Relaxed structures from a DFT study of a Si vacancy near the interface of SiO2 on Si(001) under 1.5% biaxial tension

They can include metastable forms and reference structures, such as a clean host or a free molecule. Learned potentials proposed many of the starting structures, and made any amorphous part.

A periodic cell (H6O69Si132, charge +1, net moment 1 μB), relaxed in r2SCAN:
207
Lattice="11.0519 0 0 0 11.0519 0 0.5807 0.1501 29.684" pbc="T T T"
O 8.462 2.729 0.244
O 2.865 8.302 0.152
Si 4.457 4.167 0.634
Si 1.702 7.205 0.594
Si 3.987 9.434 0.619
Si 1.321 1.258 0.692
Si 7.367 1.591 0.746
Si 7.593 7.484 0.735
Si 9.299 9.227 0.701
Si 9.58 3.803 0.828
Si 2.877 5.495 1.829
Si 8.458 5.585 1.926
Si 0.103 8.32 1.931
Si 5.682 8.314 1.893
Si 5.771 2.803 2.018
Si 8.437 10.997 2.038
Si 2.878 11.057 1.951
Si 0.071 2.634 2.131
Si 4.311 6.854 3.216
Si 4.312 1.385 3.27
Si 1.526 4.129 3.265
Si 7.099 4.21 3.345
Si 9.877 6.871 3.315
Si 1.487 9.687 3.308
Si 6.968 9.694 3.341
Si 9.798 1.264 3.453
Si 2.921 2.76 4.614
Si 2.917 8.258 4.573
Si 8.425 8.272 4.612
Si 8.441 2.759 4.679
Si 0.183 5.496 4.66
Si 5.66 5.528 4.656
Si 5.641 11.073 4.685
Si 0.161 10.995 4.752
Si 1.555 1.379 6
Si 7.045 1.39 6.014
Si 4.291 4.127 5.989
Si 9.848 4.119 6.004
Si 1.563 6.89 5.977
Si 7.057 6.903 5.984
Si 4.269 9.643 5.971
Si 9.798 9.616 6.02
Si 5.668 2.755 7.347
Si 2.925 5.512 7.343
Si 8.448 5.508 7.315
Si 0.156 8.244 7.33
Si 5.674 8.284 7.324
Si 2.913 11.027 7.33
Si 8.434 11.038 7.343
Si 0.173 2.746 7.352
Si 4.304 1.345 8.673
Si 9.838 1.359 8.685
Si 1.547 4.127 8.696
Si 7.067 4.136 8.667
Si 4.308 6.898 8.685
Si 9.83 6.872 8.672
Si 1.523 9.649 8.666
Si 7.055 9.652 8.683
Si 2.94 2.727 10.013
Si 8.447 2.754 10.01
Si 5.711 5.524 10.018
Si 11.203 5.505 10.031
Si 2.912 8.285 10.021
Si 8.452 8.26 10.005
Si 5.672 11.021 10.032
Si 11.206 11.011 10.031
Si 1.572 1.331 11.35
Si 7.085 1.345 11.337
Si 4.338 4.115 11.332
Si 9.81 4.135 11.375
Si 1.519 6.914 11.36
Si 7.089 6.896 11.38
Si 4.296 9.639 11.396
Si 9.82 9.623 11.368
Si 11.206 2.705 12.63
Si 2.983 5.537 12.644
Si 5.753 2.776 12.688
Si 5.692 8.241 12.737
Si 8.416 10.99 12.692
Si 8.442 5.531 12.774
Si 11.183 8.257 12.751
Si 2.923 11.016 12.76
Si 1.497 4.174 13.895
Si 9.836 1.319 13.954
Si 4.408 1.35 14.035
Si 7.068 4.146 14.092
Si 4.377 6.805 14.061
Si 1.545 9.59 14.098
Si 7.02 9.657 14.09
Si 9.807 6.908 14.16
Si 3.24 3.117 14.985
Si 8.539 2.732 15.365
Si 11.255 5.477 15.383
Si 2.972 8.159 15.421
Si 11.25 11.081 15.395
Si 8.433 8.365 15.48
Si 5.712 11.068 15.504
O 1.242 1.177 16.054
Si 10.264 3.758 16.63
Si 7.41 1.201 16.75
Si 1.763 6.597 16.746
Si 4.13 9.743 16.695
Si 9.601 9.985 16.77
Si 3.417 3.965 17.154
Si 7.124 7.464 17.217
Si 0.883 2.222 17.276
O 2.844 5.478 17.297
H 3.14 10.662 17.328
O 8.495 11.116 17.26
O 2.298 2.917 17.771
O 4.912 3.91 17.761
H 9.772 4.221 17.943
O 6.843 2.102 17.992
O 0.994 7.284 18.006
O 10.127 9.132 18.067
Si 5.521 8.77 18.258
O 11.279 1.275 18.411
Si 6.265 3.497 18.594
O 7.426 4.646 18.592
O 9.642 6.543 18.772
Si 10.711 7.781 18.778
Si 8.04 6.15 18.949
O 6.055 10.079 19.1
O 4.911 7.709 19.36
Si 11.034 1.244 20.015
O 5.782 3.229 20.096
O 9.439 1.169 20.34
O 11.146 8.251 20.262
O 7.823 6.342 20.55
O 4.761 0.825 20.617
O 0.648 2.606 20.552
Si 5.734 10.592 20.608
O 0.643 10.916 20.572
O 3.256 2.934 20.822
Si 4.752 2.392 21.025
Si 4.671 7.817 20.97
O 1.683 5.018 21.126
O 3.144 7.35 21.243
Si 11.047 9.565 21.214
O 7.139 11.044 21.246
Si 1.798 3.394 21.375
O 4.994 9.363 21.382
Si 8.707 0.24 21.467
O 9.469 9.859 21.478
O 5.641 6.836 21.805
Si 2.41 6.145 22.048
Si 7.111 6.193 22.004
O 5.3 2.594 22.528
O 7.052 4.631 22.453
O 0.763 9.263 22.593
O 3.558 5.321 22.843
O 8.891 0.992 22.872
O 1.538 2.964 22.901
O 1.393 6.771 23.129
O 7.863 7.039 23.159
Si 6.286 3.545 23.395
H 2.003 3.41 23.619
Si 0.694 8.104 23.721
O 10.217 7.755 24.032
O 7.285 2.576 24.221
Si 8.204 1.236 24.306
O 5.385 4.391 24.44
Si 3.99 5.194 24.387
Si 8.754 7.304 24.487
O 7.33 10.957 24.686
O 2.777 4.318 25.033
O 4.152 6.66 25.034
O 1.411 8.61 25.063
O 9.434 1.501 25.322
O 8.863 5.899 25.305
O 8.145 8.509 25.403
O 5.612 8.892 25.438
H 2.9 10.624 25.468
Si 7.033 9.672 25.651
O 0.799 2.742 25.885
Si 4.686 7.735 26.128
Si 2.244 9.495 26.136
Si 2.084 3.626 26.324
Si 10.363 2.277 26.39
O 9.577 3.664 26.752
Si 9.143 5.235 26.757
O 3.394 8.498 26.757
O 3.215 2.693 27.002
O 5.445 4.165 27.131
O 7.022 10.317 27.146
O 5.547 6.863 27.211
O 1.668 4.834 27.302
O 1.225 10.095 27.255
O 5.442 1.452 27.449
O 10.358 6.088 27.448
O 10.623 1.182 27.574
O 7.758 5.372 27.58
Si 4.665 2.852 27.699
Si 6.163 5.473 27.796
Si 6.243 0.234 28.182
Si 11.274 10.896 28.247
Si 0.62 5.585 28.267
O 10.148 9.861 28.814
O 1.438 6.791 28.975
H 7.882 7.394 28.986
O 5.194 10.351 28.995
O 7.33 0.948 29.143
H 2.434 2.295 29.338
O 4.477 3.164 29.283
O 11.133 4.49 29.319
O 5.875 5.404 29.398
O 1.003 0.278 29.596

A periodic cell (H6O69Si132, charge +1, net moment 1 μB), relaxed in r2SCAN:
207
Lattice="11.0519 0 0 0 11.0519 0 0.5807 0.1501 29.684" pbc="T T T"
O 2.858 8.291 0.17
O 8.459 2.712 0.271
Si 1.696 7.193 0.618
Si 3.981 9.427 0.63
Si 1.308 1.26 0.715
Si 4.447 4.171 0.653
Si 9.293 9.223 0.71
Si 7.355 1.582 0.771
Si 9.576 3.79 0.849
Si 7.587 7.472 0.756
Si 2.867 5.484 1.862
Si 5.672 8.299 1.915
Si 5.753 2.792 2.038
Si 8.448 5.569 1.95
Si 0.09 8.305 1.951
Si 2.858 11.038 1.97
Si 8.422 10.98 2.059
Si 0.06 2.622 2.164
Si 4.304 6.836 3.249
Si 4.296 1.364 3.294
Si 1.519 4.11 3.3
Si 9.867 6.851 3.343
Si 1.474 9.664 3.333
Si 7.087 4.189 3.372
Si 6.958 9.671 3.369
Si 9.785 1.241 3.479
Si 2.9 8.233 4.606
Si 8.409 8.242 4.646
Si 2.906 2.73 4.65
Si 8.424 2.729 4.709
Si 0.17 5.472 4.696
Si 5.647 5.499 4.693
Si 5.623 11.045 4.714
Si 0.142 10.964 4.78
Si 1.536 1.341 6.033
Si 7.03 1.356 6.048
Si 4.28 4.09 6.031
Si 9.834 4.083 6.037
Si 1.551 6.862 6.017
Si 7.044 6.869 6.026
Si 4.25 9.613 6.008
Si 9.783 9.581 6.058
Si 0.151 2.702 7.389
Si 5.652 2.709 7.394
Si 2.913 5.479 7.382
Si 8.431 5.462 7.358
Si 5.645 8.241 7.363
Si 11.189 8.208 7.376
Si 2.886 10.988 7.373
Si 8.412 10.996 7.382
Si 4.278 1.298 8.72
Si 9.816 1.31 8.731
Si 1.537 4.077 8.724
Si 7.052 4.089 8.717
Si 9.816 6.819 8.717
Si 4.293 6.856 8.744
Si 1.509 9.601 8.721
Si 7.027 9.606 8.72
Si 8.413 8.199 10.037
Si 2.932 2.704 10.061
Si 8.416 2.693 10.068
Si 11.203 5.449 10.066
Si 5.7 5.47 10.079
Si 2.882 8.227 10.086
Si 5.618 10.945 10.078
Si 11.191 10.97 10.081
Si 1.572 1.301 11.385
Si 7.021 1.277 11.373
Si 9.833 4.049 11.408
Si 4.322 4.093 11.413
Si 1.529 6.809 11.43
Si 9.789 9.55 11.381
Si 7.069 6.84 11.452
Si 4.269 9.557 11.48
Si 11.241 2.673 12.705
Si 11.128 8.144 12.745
Si 8.347 10.897 12.687
Si 5.648 2.669 12.774
Si 2.959 5.46 12.781
Si 8.501 5.502 12.816
Si 5.647 8.139 12.844
Si 2.913 11.005 12.803
Si 9.814 1.211 13.867
Si 7.345 3.814 13.912
Si 1.462 9.547 13.989
Si 1.568 4.069 14.053
Si 6.99 9.574 14.135
Si 4.305 1.339 14.212
Si 4.329 6.729 14.284
Si 9.843 6.83 14.287
Si 11.055 10.855 15.274
Si 8.66 2.605 15.386
Si 2.881 8.312 15.367
Si 3.12 2.985 15.459
Si 0.34 5.441 15.508
Si 5.71 11.028 15.52
Si 8.287 8.192 15.55
O 1.049 0.841 15.996
Si 10.364 3.673 16.644
Si 4.961 5.834 16.569
Si 7.414 1.143 16.744
Si 4.089 9.79 16.726
Si 9.485 9.835 16.745
Si 1.967 6.699 16.786
O 2.472 2.66 16.961
Si 0.946 2.045 17.081
O 5.54 4.37 17.109
O 3.415 5.965 17.21
Si 6.856 7.262 17.231
O 8.472 11.038 17.285
H 3.156 10.753 17.376
O 6.885 2.173 17.907
H 9.839 3.995 17.987
O 10.229 9.101 18.003
O 1.124 7.226 18.084
Si 6.398 3.671 18.335
Si 5.492 8.804 18.275
O 0.5 1.32 18.448
O 7.675 4.622 18.71
O 9.68 6.595 18.741
Si 10.807 7.781 18.769
Si 8.096 6.195 18.976
O 6.12 10.108 19.047
O 4.88 7.8 19.425
O 5.467 3.489 19.632
Si 11.109 1.317 20.005
O 9.493 1.219 20.244
O 11.216 8.301 20.244
O 4.826 0.984 20.353
Si 5.758 10.731 20.506
O 0.595 2.719 20.583
O 7.847 6.506 20.552
O 0.674 10.988 20.621
Si 4.727 2.558 20.738
O 3.184 2.975 20.77
Si 4.682 7.979 21.03
O 1.705 5.133 21.119
O 7.156 0.139 21.154
Si 11.049 9.616 21.187
O 3.169 7.49 21.339
O 4.983 9.558 21.343
O 9.45 9.886 21.332
Si 8.739 0.294 21.364
Si 1.775 3.502 21.366
O 5.696 7.048 21.875
Si 7.156 6.358 22.017
Si 2.43 6.24 22.069
O 5.437 2.763 22.173
O 7.086 4.792 22.435
O 0.683 9.309 22.604
O 8.959 0.957 22.812
O 3.575 5.388 22.838
O 1.528 3.09 22.899
Si 6.316 3.602 23.235
O 1.4 6.835 23.154
O 7.957 7.154 23.173
H 2.001 3.528 23.616
Si 0.716 8.173 23.75
O 7.289 2.574 24.023
Si 8.219 1.252 24.213
O 10.282 7.79 24.189
O 5.359 4.297 24.345
Si 4.017 5.188 24.372
Si 8.789 7.361 24.547
O 7.338 10.988 24.649
O 2.784 4.349 25.032
O 1.514 8.731 25.02
O 4.242 6.63 25.054
O 9.416 1.561 25.258
O 8.831 5.939 25.343
O 8.166 8.567 25.448
O 5.629 8.909 25.43
Si 7.037 9.721 25.641
H 2.998 10.701 25.61
O 0.797 2.754 25.863
Si 4.727 7.741 26.136
Si 2.305 9.539 26.175
Si 2.075 3.644 26.311
Si 10.355 2.286 26.351
O 9.582 3.674 26.744
Si 9.134 5.241 26.777
O 3.424 8.486 26.764
O 3.201 2.713 27.001
O 5.419 4.2 27.127
O 7.003 10.374 27.129
O 5.591 6.895 27.238
O 1.643 4.84 27.296
O 1.242 10.082 27.285
O 10.605 1.158 27.511
O 5.423 1.478 27.472
O 10.343 6.091 27.483
O 7.756 5.343 27.616
Si 4.647 2.881 27.703
Si 6.163 5.485 27.817
Si 6.223 0.256 28.194
Si 11.264 10.9 28.238
Si 0.609 5.576 28.287
O 10.144 9.865 28.824
O 1.437 6.772 29.001
H 7.874 7.377 29.009
O 5.187 10.35 29.006
O 7.312 0.951 29.164
O 4.46 3.19 29.286
O 11.129 4.473 29.337
H 2.451 2.308 29.387
O 5.864 5.411 29.418
O 0.969 0.322 29.586

A periodic cell (H6O69Si132, charge +1, net moment 1 μB), relaxed in r2SCAN:
207
Lattice="11.0519 0 0 0 11.0519 0 0.5807 0.1501 29.684" pbc="T T T"
O 2.852 8.292 0.175
O 8.452 2.714 0.273
Si 4.438 4.171 0.648
Si 1.692 7.193 0.621
Si 3.973 9.428 0.635
Si 1.299 1.261 0.716
Si 9.286 9.223 0.707
Si 7.347 1.584 0.772
Si 7.578 7.473 0.756
Si 9.57 3.79 0.854
Si 2.86 5.483 1.864
Si 5.664 8.299 1.919
Si 5.742 2.792 2.037
Si 8.438 5.57 1.951
Si 0.081 8.304 1.95
Si 2.848 11.039 1.973
Si 8.414 10.98 2.059
Si 0.051 2.62 2.169
Si 4.285 1.367 3.296
Si 1.509 4.112 3.302
Si 4.293 6.836 3.252
Si 9.856 6.853 3.343
Si 1.462 9.664 3.335
Si 7.074 4.19 3.371
Si 6.949 9.673 3.371
Si 9.773 1.24 3.482
Si 2.888 8.233 4.607
Si 8.399 8.244 4.648
Si 2.896 2.733 4.654
Si 8.41 2.73 4.709
Si 0.157 5.473 4.696
Si 5.636 5.499 4.696
Si 5.612 11.047 4.715
Si 0.13 10.964 4.783
Si 1.523 1.343 6.034
Si 4.267 4.092 6.039
Si 9.82 4.086 6.035
Si 1.536 6.863 6.019
Si 7.032 6.872 6.025
Si 4.238 9.615 6.007
Si 7.017 1.358 6.051
Si 9.771 9.582 6.064
Si 5.639 2.707 7.402
Si 11.189 2.705 7.387
Si 2.898 5.484 7.387
Si 8.415 5.464 7.355
Si 5.634 8.246 7.362
Si 11.177 8.208 7.382
Si 2.874 10.989 7.372
Si 8.397 11 7.387
Si 4.263 1.291 8.727
Si 9.803 1.317 8.732
Si 1.523 4.076 8.725
Si 7.037 4.095 8.719
Si 9.797 6.818 8.717
Si 4.278 6.866 8.744
Si 1.498 9.606 8.724
Si 7.011 9.611 8.724
Si 8.395 8.202 10.037
Si 2.915 2.697 10.063
Si 8.404 2.702 10.07
Si 11.185 5.449 10.063
Si 5.676 5.473 10.075
Si 2.878 8.242 10.094
Si 5.603 10.942 10.095
Si 11.178 10.976 10.081
Si 1.558 1.296 11.396
Si 7.009 1.288 11.376
Si 4.298 4.092 11.408
Si 9.821 4.05 11.416
Si 1.514 6.817 11.409
Si 7.042 6.844 11.445
Si 9.774 9.557 11.374
Si 4.256 9.561 11.52
Si 11.222 2.664 12.716
Si 11.133 8.162 12.724
Si 8.328 10.899 12.681
Si 5.634 2.682 12.777
Si 2.923 5.461 12.759
Si 8.475 5.516 12.796
Si 2.9 11.024 12.843
Si 5.633 8.118 12.877
Si 9.803 1.186 13.875
Si 7.338 3.83 13.904
Si 1.464 9.529 14.015
Si 1.537 4.069 14.053
Si 6.971 9.594 14.143
Si 4.286 1.385 14.248
Si 9.828 6.856 14.232
Si 4.3 6.677 14.295
Si 11.083 10.871 15.299
Si 8.636 2.595 15.367
Si 2.874 8.252 15.373
Si 3.13 3.073 15.511
Si 11.297 5.445 15.463
Si 8.381 8.282 15.506
Si 5.685 11.039 15.542
O 1.09 0.895 15.944
Si 4.323 4.994 16.226
Si 10.329 3.666 16.628
Si 4.098 9.72 16.714
Si 7.399 1.164 16.759
Si 1.841 6.664 16.75
Si 9.523 9.895 16.785
O 2.454 2.686 17.002
Si 0.94 2.06 17.069
O 3.149 5.721 17.147
O 5.582 4.521 17.176
Si 7.16 7.41 17.284
O 8.475 11.076 17.306
H 3.168 10.646 17.424
O 6.88 2.235 17.894
H 9.803 3.99 17.969
O 1.123 7.272 18.077
O 10.19 9.099 18.05
Si 5.535 8.747 18.236
O 0.467 1.296 18.411
Si 6.41 3.732 18.362
O 7.696 4.657 18.755
Si 10.833 7.805 18.814
O 9.783 6.556 18.859
Si 8.184 6.209 19.034
O 6.087 10.105 18.991
O 4.957 7.744 19.4
O 5.468 3.514 19.644
Si 11.11 1.336 19.98
O 9.498 1.236 20.237
O 4.842 0.993 20.332
O 11.281 8.351 20.266
O 0.608 2.751 20.512
Si 5.758 10.724 20.457
O 7.881 6.524 20.598
O 0.695 11.035 20.633
Si 4.737 2.561 20.739
O 3.192 2.971 20.784
Si 4.708 7.962 20.994
O 7.167 0.112 21.097
O 1.717 5.148 21.082
Si 11.083 9.661 21.207
Si 8.739 0.302 21.348
Si 1.772 3.519 21.334
O 3.189 7.486 21.288
O 4.987 9.548 21.293
O 9.48 9.91 21.337
O 5.701 7.048 21.882
Si 2.437 6.256 22.035
Si 7.16 6.365 22.044
O 5.453 2.755 22.172
O 7.088 4.797 22.458
O 0.7 9.361 22.635
O 8.92 0.977 22.795
O 3.565 5.403 22.827
O 1.476 3.116 22.862
O 1.403 6.867 23.107
Si 6.31 3.604 23.246
O 7.94 7.167 23.207
H 1.945 3.542 23.588
Si 0.723 8.187 23.744
O 7.275 2.58 24.05
Si 8.207 1.257 24.212
O 10.287 7.796 24.172
O 5.335 4.295 24.341
Si 3.999 5.195 24.362
Si 8.8 7.371 24.562
O 7.339 10.986 24.653
O 2.761 4.36 25.017
O 1.519 8.705 25.034
O 4.231 6.632 25.053
O 9.418 1.561 25.245
O 8.848 5.946 25.353
O 5.644 8.898 25.425
O 8.188 8.578 25.471
Si 7.044 9.72 25.647
H 2.987 10.695 25.6
O 0.795 2.75 25.852
Si 4.732 7.739 26.132
Si 2.307 9.532 26.178
Si 10.354 2.282 26.343
Si 2.069 3.646 26.3
O 9.585 3.67 26.743
Si 9.138 5.238 26.783
O 3.438 8.493 26.768
O 3.202 2.717 26.983
O 5.424 4.195 27.124
O 6.995 10.374 27.134
O 5.594 6.889 27.232
O 1.637 4.832 27.297
O 1.244 10.076 27.288
O 10.604 1.151 27.5
O 5.413 1.475 27.474
O 10.342 6.087 27.497
O 7.757 5.337 27.618
Si 4.642 2.881 27.696
Si 6.164 5.48 27.815
Si 6.215 0.256 28.198
Si 11.261 10.898 28.234
Si 0.61 5.57 28.293
O 10.139 9.865 28.822
O 1.441 6.766 29.002
H 7.862 7.379 29.009
O 5.182 10.352 29.013
O 7.305 0.955 29.164
O 4.446 3.195 29.279
O 11.132 4.469 29.347
H 2.443 2.312 29.392
O 5.86 5.409 29.416
O 0.962 0.325 29.584

A periodic cell (H6O69Si132, charge +2), relaxed in r2SCAN:
207
Lattice="11.0519 0 0 0 11.0519 0 0.5807 0.1501 29.684" pbc="T T T"
O 2.864 8.266 0.172
O 8.463 2.687 0.269
Si 4.434 4.145 0.637
Si 1.707 7.169 0.622
Si 3.985 9.403 0.629
Si 1.309 1.222 0.7
Si 7.583 7.444 0.744
Si 9.292 9.191 0.692
Si 7.354 1.56 0.762
Si 9.584 3.758 0.852
Si 2.865 5.455 1.865
Si 8.443 5.54 1.94
Si 0.085 8.277 1.943
Si 5.671 8.267 1.911
Si 5.742 2.763 2.024
Si 8.419 10.948 2.045
Si 2.856 11.011 1.968
Si 0.063 2.58 2.16
Si 4.3 6.805 3.244
Si 4.291 1.337 3.285
Si 1.513 4.078 3.292
Si 9.861 6.822 3.33
Si 1.468 9.635 3.324
Si 7.076 4.161 3.356
Si 6.955 9.642 3.358
Si 9.778 1.205 3.469
Si 2.899 2.7 4.644
Si 2.891 8.201 4.598
Si 8.401 8.211 4.635
Si 8.411 2.696 4.693
Si 0.158 5.439 4.683
Si 5.64 5.467 4.688
Si 5.616 11.014 4.702
Si 0.132 10.929 4.776
Si 1.528 1.308 6.021
Si 7.019 1.324 6.035
Si 4.27 4.057 6.026
Si 9.821 4.051 6.019
Si 1.538 6.827 6.003
Si 7.038 6.839 6.013
Si 4.243 9.581 5.993
Si 9.772 9.544 6.051
Si 8.417 5.426 7.343
Si 5.638 8.212 7.349
Si 5.639 2.67 7.389
Si 11.189 2.67 7.371
Si 2.898 5.449 7.372
Si 11.175 8.167 7.368
Si 2.877 10.953 7.359
Si 8.398 10.966 7.37
Si 4.266 1.252 8.715
Si 9.803 1.281 8.711
Si 1.524 4.037 8.708
Si 7.037 4.056 8.702
Si 4.279 6.83 8.723
Si 9.801 6.773 8.706
Si 1.494 9.569 8.7
Si 7.018 9.575 8.71
Si 2.912 2.659 10.046
Si 8.402 8.165 10.02
Si 8.401 2.661 10.054
Si 5.671 5.433 10.053
Si 11.185 5.401 10.057
Si 2.873 8.205 10.064
Si 5.608 10.906 10.085
Si 11.178 10.943 10.058
Si 1.552 1.259 11.377
Si 7.014 1.25 11.368
Si 4.299 4.046 11.388
Si 9.82 3.993 11.406
Si 1.526 6.775 11.384
Si 7.039 6.806 11.413
Si 9.787 9.52 11.354
Si 4.239 9.526 11.49
Si 11.215 2.6 12.721
Si 2.919 5.408 12.737
Si 11.164 8.136 12.699
Si 8.34 10.854 12.666
Si 5.636 2.649 12.764
Si 8.46 5.467 12.756
Si 5.604 8.069 12.828
Si 2.898 11 12.823
Si 9.802 1.115 13.912
Si 7.291 3.839 13.91
Si 1.529 4.026 14.037
Si 1.501 9.49 14.015
Si 6.909 9.571 14.076
Si 4.264 1.371 14.234
Si 9.84 6.811 14.156
Si 4.294 6.624 14.266
Si 8.624 2.581 15.327
Si 11.137 10.81 15.33
Si 11.281 5.417 15.423
Si 2.929 8.218 15.356
Si 8.351 8.238 15.354
Si 3.118 3.058 15.518
Si 5.678 11.029 15.51
O 1.113 0.826 16.009
Si 4.276 5.002 16.234
Si 10.315 3.639 16.589
Si 7.365 1.187 16.718
Si 1.8 6.676 16.683
Si 4.265 9.582 16.724
Si 9.426 9.879 16.673
O 2.439 2.673 17.01
Si 0.926 2.047 17.072
O 5.557 4.601 17.191
O 3.084 5.727 17.151
O 8.435 11.062 17.262
Si 7.859 7.788 17.597
H 3.372 10.405 17.596
O 6.819 2.255 17.846
H 9.795 3.957 17.935
O 0.981 7.404 17.915
O 9.545 8.667 18.002
Si 6.361 3.746 18.344
Si 5.827 8.825 18.299
O 0.405 1.325 18.419
O 7.673 4.65 18.73
Si 10.747 7.702 18.826
O 6.12 10.268 19.009
O 9.937 6.324 19.098
Si 8.3 6.081 19.172
O 5.278 7.767 19.427
O 5.437 3.533 19.634
Si 11.062 1.459 19.988
O 11.22 8.555 20.087
O 9.449 1.383 20.256
O 4.752 1.038 20.363
O 0.589 2.885 20.442
Si 5.737 10.828 20.49
O 0.631 0.117 20.679
O 7.936 6.414 20.697
Si 4.7 2.613 20.759
O 3.166 3.048 20.823
O 1.744 5.254 21.032
Si 4.852 7.986 20.996
O 7.115 0.289 21.14
O 3.324 7.483 21.179
Si 10.998 9.773 21.156
O 9.39 10.004 21.224
Si 1.738 3.63 21.311
O 5.042 9.584 21.285
Si 8.697 0.422 21.351
Si 2.519 6.321 21.987
O 5.797 7.107 21.964
O 5.463 2.797 22.163
Si 7.22 6.357 22.157
O 7.096 4.81 22.601
O 0.566 9.378 22.568
O 8.945 1.005 22.823
O 1.359 3.251 22.823
O 3.595 5.43 22.806
O 1.502 6.994 23.033
O 8.07 7.183 23.241
Si 6.288 3.585 23.305
H 1.829 3.634 23.575
Si 0.766 8.258 23.718
O 7.235 2.535 24.087
Si 8.207 1.24 24.242
O 10.404 7.771 24.282
O 5.269 4.237 24.376
Si 3.97 5.189 24.357
Si 8.894 7.369 24.625
O 7.366 10.944 24.644
O 1.631 8.881 24.908
O 2.698 4.381 24.98
O 4.234 6.615 25.052
O 9.404 1.551 25.281
O 8.894 5.93 25.382
O 5.69 8.852 25.414
O 8.252 8.573 25.51
Si 7.076 9.69 25.657
H 3.084 10.781 25.72
O 0.791 2.73 25.846
Si 4.746 7.721 26.127
Si 2.362 9.587 26.17
Si 2.06 3.638 26.28
Si 10.359 2.266 26.368
O 3.451 8.493 26.738
O 9.6 3.654 26.781
Si 9.155 5.221 26.818
O 3.22 2.724 26.932
O 5.448 4.176 27.123
O 6.999 10.36 27.132
O 5.591 6.87 27.238
O 1.637 4.813 27.292
O 1.242 10.052 27.26
O 10.62 1.133 27.517
O 5.407 1.456 27.469
O 10.347 6.074 27.541
O 7.764 5.329 27.629
Si 4.645 2.869 27.678
Si 6.17 5.465 27.821
Si 6.214 0.241 28.192
Si 11.272 10.864 28.227
Si 0.626 5.545 28.307
O 10.148 9.829 28.808
O 1.465 6.74 29.004
H 7.857 7.359 28.999
O 5.186 10.332 29.009
O 7.307 0.94 29.154
O 4.428 3.184 29.259
H 2.444 2.265 29.364
O 11.162 4.436 29.36
O 5.861 5.389 29.42
O 0.981 0.268 29.581
